Relaxed structures from a DFT study of the reaction Ga(CH3)3(g) → Ga(CH3)2* + CH3* (dissociative adsorption) at two top atoms that surface each other across a trough (bare Si and bare Si) on otherwise H-covered Si(110)

They can include metastable forms and reference structures, such as a clean host or a free molecule. Learned potentials proposed many of the starting structures, and made any amorphous part.

A slab (H22Si60), relaxed in r2SCAN+rVV10 with the first 24 atoms held:
82
Lattice="11.5311 0 0 0 10.8716 0 0 0 27.5" pbc="T T F"
H 0 0.499 6
H 3.844 0.499 6
H 7.687 0.499 6
H 1.922 3.578 6
H 5.766 3.578 6
H 9.609 3.578 6
H 0 5.934 6
H 3.844 5.934 6
H 7.687 5.934 6
H 1.922 9.014 6
H 5.766 9.014 6
H 9.609 9.014 6
Si 0 1.359 7.217
Si 3.844 1.359 7.217
Si 7.687 1.359 7.217
Si 1.922 2.718 7.217
Si 5.766 2.718 7.217
Si 9.609 2.718 7.217
Si 0 6.795 7.217
Si 3.844 6.795 7.217
Si 7.687 6.795 7.217
Si 1.922 8.154 7.217
Si 5.766 8.154 7.217
Si 9.609 8.154 7.217
Si -0.001 -0.001 9.129
Si 3.844 -0.001 9.134
Si 1.92 4.075 9.131
Si 5.766 4.082 9.119
Si 9.61 4.076 9.133
Si -0.001 5.437 9.133
Si 3.843 5.431 9.119
Si 7.689 5.437 9.131
Si 1.92 9.515 9.132
Si 5.766 9.514 9.134
Si 9.61 9.513 9.129
Si 7.689 10.87 9.132
Si 1.92 2.711 11.048
Si 5.773 2.712 11.028
Si 3.837 6.8 11.028
Si 7.689 6.802 11.048
Si 0.004 1.349 11.053
Si 3.847 1.357 11.059
Si 7.69 1.357 11.053
Si 9.615 2.714 11.053
Si 11.526 6.799 11.053
Si 1.919 8.156 11.053
Si 5.762 8.155 11.059
Si 9.606 8.164 11.053
Si 5.766 4.098 12.932
Si 3.843 5.417 12.934
Si 3.844 -0.001 12.987
Si 7.679 0.016 12.989
Si 1.916 4.069 12.963
Si 9.61 4.075 12.97
Si 0 5.438 12.97
Si 7.694 5.444 12.963
Si 1.93 9.495 12.99
Si 5.765 9.512 12.988
Si 9.605 9.52 12.98
Si 0.005 10.863 12.98
Si 5.724 2.764 14.825
Si 3.886 6.742 14.833
Si 3.839 1.404 14.896
Si 7.642 1.424 14.901
Si 11.517 1.366 14.885
Si 1.9 2.719 14.884
Si 9.6 2.717 14.887
Si 0.011 6.795 14.888
Si 7.709 6.794 14.884
Si 1.97 8.087 14.901
Si 5.769 8.106 14.896
Si 9.624 8.146 14.885
H 3.875 0.536 16.111
H 7.619 0.545 16.109
H 11.522 0.494 16.099
H 1.898 3.604 16.089
H 9.625 3.6 16.093
H 7.712 5.908 16.088
H 11.516 5.912 16.093
H 1.99 8.967 16.109
H 5.735 8.976 16.111
H 9.619 9.019 16.098

A slab (H22Si60), relaxed in r2SCAN+rVV10 with the first 24 atoms held:
82
Lattice="11.5311 0 0 0 10.8716 0 0 0 27.5" pbc="T T F"
H 0 0.499 6
H 3.844 0.499 6
H 7.687 0.499 6
H 1.922 3.578 6
H 5.766 3.578 6
H 9.609 3.578 6
H 0 5.934 6
H 3.844 5.934 6
H 7.687 5.934 6
H 1.922 9.014 6
H 5.766 9.014 6
H 9.609 9.014 6
Si 0 1.359 7.217
Si 3.844 1.359 7.217
Si 7.687 1.359 7.217
Si 1.922 2.718 7.217
Si 5.766 2.718 7.217
Si 9.609 2.718 7.217
Si 0 6.795 7.217
Si 3.844 6.795 7.217
Si 7.687 6.795 7.217
Si 1.922 8.154 7.217
Si 5.766 8.154 7.217
Si 9.609 8.154 7.217
Si 0 -0.001 9.13
Si 3.844 0 9.133
Si 7.687 0 9.132
Si 1.922 4.077 9.13
Si 5.765 4.079 9.125
Si 9.609 4.078 9.13
Si 0 5.434 9.13
Si 3.844 5.433 9.125
Si 7.687 5.436 9.13
Si 1.922 9.513 9.132
Si 5.765 9.513 9.133
Si 9.609 9.514 9.13
Si 0 1.359 11.047
Si 1.922 2.716 11.049
Si 5.766 2.719 11.042
Si 9.61 2.719 11.049
Si 3.843 6.794 11.042
Si 7.687 6.797 11.049
Si 11.53 6.793 11.048
Si 9.609 8.154 11.047
Si 3.845 1.358 11.056
Si 7.688 1.362 11.051
Si 1.921 8.151 11.05
Si 5.764 8.154 11.056
Si 7.691 0.005 12.972
Si 11.53 0.001 12.968
Si 1.918 4.073 12.968
Si 5.768 4.085 12.963
Si 9.609 4.076 12.969
Si 0 5.437 12.969
Si 3.842 5.428 12.962
Si 7.691 5.44 12.968
Si 1.919 9.508 12.971
Si 5.768 9.517 12.977
Si 9.61 9.512 12.968
Si 3.841 10.868 12.978
Si 5.76 2.69 14.825
Si 3.85 6.825 14.823
Si 3.839 1.377 14.891
Si 7.685 1.379 14.89
Si 11.529 1.366 14.88
Si 1.915 2.714 14.883
Si 9.611 2.714 14.883
Si 7.694 6.799 14.883
Si 11.529 6.799 14.883
Si 1.924 8.134 14.89
Si 5.771 8.137 14.891
Si 9.611 8.148 14.88
H 3.854 0.506 16.105
H 7.673 0.503 16.101
H 11.528 0.491 16.092
H 1.911 3.594 16.092
H 9.621 3.591 16.094
H 7.698 5.918 16.091
H 11.519 5.922 16.094
H 1.936 9.011 16.1
H 5.756 9.008 16.104
H 9.612 9.023 16.092

A slab (C3GaH31Si60), relaxed in r2SCAN+rVV10 with the first 24 atoms held:
95
Lattice="11.5311 0 0 0 10.8716 0 0 0 27.5" pbc="T T F"
H 0 0.499 6
H 3.844 0.499 6
H 7.687 0.499 6
H 1.922 3.578 6
H 5.766 3.578 6
H 9.609 3.578 6
H 0 5.934 6
H 3.844 5.934 6
H 7.687 5.934 6
H 1.922 9.014 6
H 5.766 9.014 6
H 9.609 9.014 6
Si 0 1.359 7.217
Si 3.844 1.359 7.217
Si 7.687 1.359 7.217
Si 1.922 2.718 7.217
Si 5.766 2.718 7.217
Si 9.609 2.718 7.217
Si 0 6.795 7.217
Si 3.844 6.795 7.217
Si 7.687 6.795 7.217
Si 1.922 8.154 7.217
Si 5.766 8.154 7.217
Si 9.609 8.154 7.217
Si 0 0 9.131
Si 3.844 0.001 9.133
Si 7.688 0 9.133
Si 1.922 4.076 9.131
Si 5.766 4.079 9.124
Si 9.609 4.078 9.129
Si 0.001 5.434 9.128
Si 3.844 5.433 9.125
Si 7.688 5.435 9.129
Si 1.922 9.513 9.132
Si 5.765 9.514 9.13
Si 9.609 9.514 9.131
Si 5.768 2.719 11.042
Si 9.61 2.72 11.049
Si -0.001 6.794 11.045
Si 3.842 6.794 11.043
Si 7.688 6.799 11.046
Si 5.764 8.154 11.049
Si -0.001 1.358 11.051
Si 3.846 1.359 11.056
Si 7.69 1.36 11.053
Si 1.922 2.716 11.05
Si 1.921 8.152 11.051
Si 9.61 8.154 11.051
Si -0.001 0.001 12.973
Si 7.693 0.003 12.977
Si 1.92 4.073 12.97
Si 5.765 4.085 12.961
Si 9.611 4.078 12.969
Si 0.002 5.438 12.963
Si 3.842 5.431 12.966
Si 7.69 5.438 12.964
Si 1.919 9.508 12.973
Si 5.769 9.516 12.967
Si 9.612 9.507 12.977
Si 3.841 10.868 12.977
Si 5.757 2.686 14.819
Si 3.85 6.819 14.836
Si 3.837 1.375 14.892
Si 7.683 1.38 14.894
Si 11.527 1.369 14.884
Si 1.915 2.716 14.887
Si 9.609 2.718 14.885
Si 0.01 6.789 14.883
Si 7.69 6.821 14.866
Si 1.927 8.135 14.891
Si 5.759 8.149 14.887
Si 9.625 8.142 14.896
H 3.857 0.506 16.107
H 7.669 0.509 16.109
H 11.525 0.495 16.096
H 1.916 3.596 16.095
H 9.615 3.602 16.09
H 0.02 5.897 16.078
H 7.688 5.887 16.054
H 1.935 9.009 16.102
H 5.743 9.049 16.076
H 9.615 9.018 16.107
H 7.394 3.381 17.687
H 5.822 4.209 17.664
H 10.163 5.145 17.99
H 10.059 6.915 18.057
H 7.115 8.407 18.115
C 6.785 4.144 18.176
Ga 7.692 5.888 18.242
H 5.621 7.451 18.166
C 9.644 5.986 18.451
C 6.642 7.522 18.544
H 6.59 3.804 19.198
H 9.871 5.963 19.522
H 6.579 7.686 19.625

A slab (C3GaH31Si60), relaxed in r2SCAN+rVV10 with the first 24 atoms held:
95
Lattice="11.5311 0 0 0 10.8716 0 0 0 27.5" pbc="T T F"
H 0 0.499 6
H 3.844 0.499 6
H 7.687 0.499 6
H 1.922 3.578 6
H 5.766 3.578 6
H 9.609 3.578 6
H 0 5.934 6
H 3.844 5.934 6
H 7.687 5.934 6
H 1.922 9.014 6
H 5.766 9.014 6
H 9.609 9.014 6
Si 0 1.359 7.217
Si 3.844 1.359 7.217
Si 7.687 1.359 7.217
Si 1.922 2.718 7.217
Si 5.766 2.718 7.217
Si 9.609 2.718 7.217
Si 0 6.795 7.217
Si 3.844 6.795 7.217
Si 7.687 6.795 7.217
Si 1.922 8.154 7.217
Si 5.766 8.154 7.217
Si 9.609 8.154 7.217
Si 0 0 9.131
Si 3.844 0.001 9.133
Si 7.687 0 9.133
Si 1.922 4.076 9.13
Si 5.765 4.079 9.124
Si 9.609 4.078 9.13
Si 0 5.434 9.128
Si 3.843 5.433 9.125
Si 7.687 5.435 9.13
Si 1.922 9.514 9.132
Si 5.765 9.514 9.13
Si 9.609 9.514 9.131
Si 1.922 2.716 11.049
Si 5.768 2.719 11.042
Si 9.609 2.72 11.049
Si -0.001 6.793 11.044
Si 3.842 6.794 11.043
Si 7.687 6.798 11.047
Si 5.763 8.154 11.049
Si -0.001 1.359 11.05
Si 3.845 1.359 11.056
Si 7.689 1.36 11.053
Si 1.921 8.151 11.051
Si 9.61 8.154 11.05
Si -0.001 0.001 12.972
Si 7.692 0.002 12.976
Si 1.919 4.073 12.969
Si 5.765 4.086 12.962
Si 9.61 4.077 12.97
Si 0.001 5.437 12.962
Si 3.841 5.43 12.966
Si 7.69 5.439 12.967
Si 1.919 9.507 12.974
Si 5.767 9.516 12.966
Si 9.613 9.509 12.975
Si 3.84 10.869 12.978
Si 5.755 2.683 14.817
Si 3.851 6.817 14.838
Si 3.834 1.375 14.893
Si 7.682 1.377 14.893
Si 11.526 1.369 14.883
Si 1.913 2.716 14.886
Si 9.606 2.715 14.884
Si 0.009 6.789 14.881
Si 7.692 6.829 14.866
Si 1.928 8.132 14.892
Si 9.628 8.147 14.894
Si 5.758 8.15 14.887
H 3.854 0.507 16.109
H 7.668 0.505 16.107
H 11.526 0.495 16.096
H 1.908 3.598 16.093
H 9.609 3.597 16.092
H 0.016 5.895 16.076
H 7.693 5.905 16.062
H 1.934 9.007 16.103
H 9.622 9.022 16.106
H 5.738 9.051 16.074
H 7.225 3.543 17.67
H 5.717 4.482 17.665
H 10.131 5.096 17.977
H 7.317 8.554 18.034
H 10.145 6.867 18.086
C 6.673 4.34 18.173
Ga 7.714 6.008 18.245
H 5.763 7.728 18.263
C 9.667 5.958 18.457
C 6.816 7.73 18.547
H 6.459 3.998 19.19
H 9.888 5.895 19.527
H 6.869 7.946 19.619
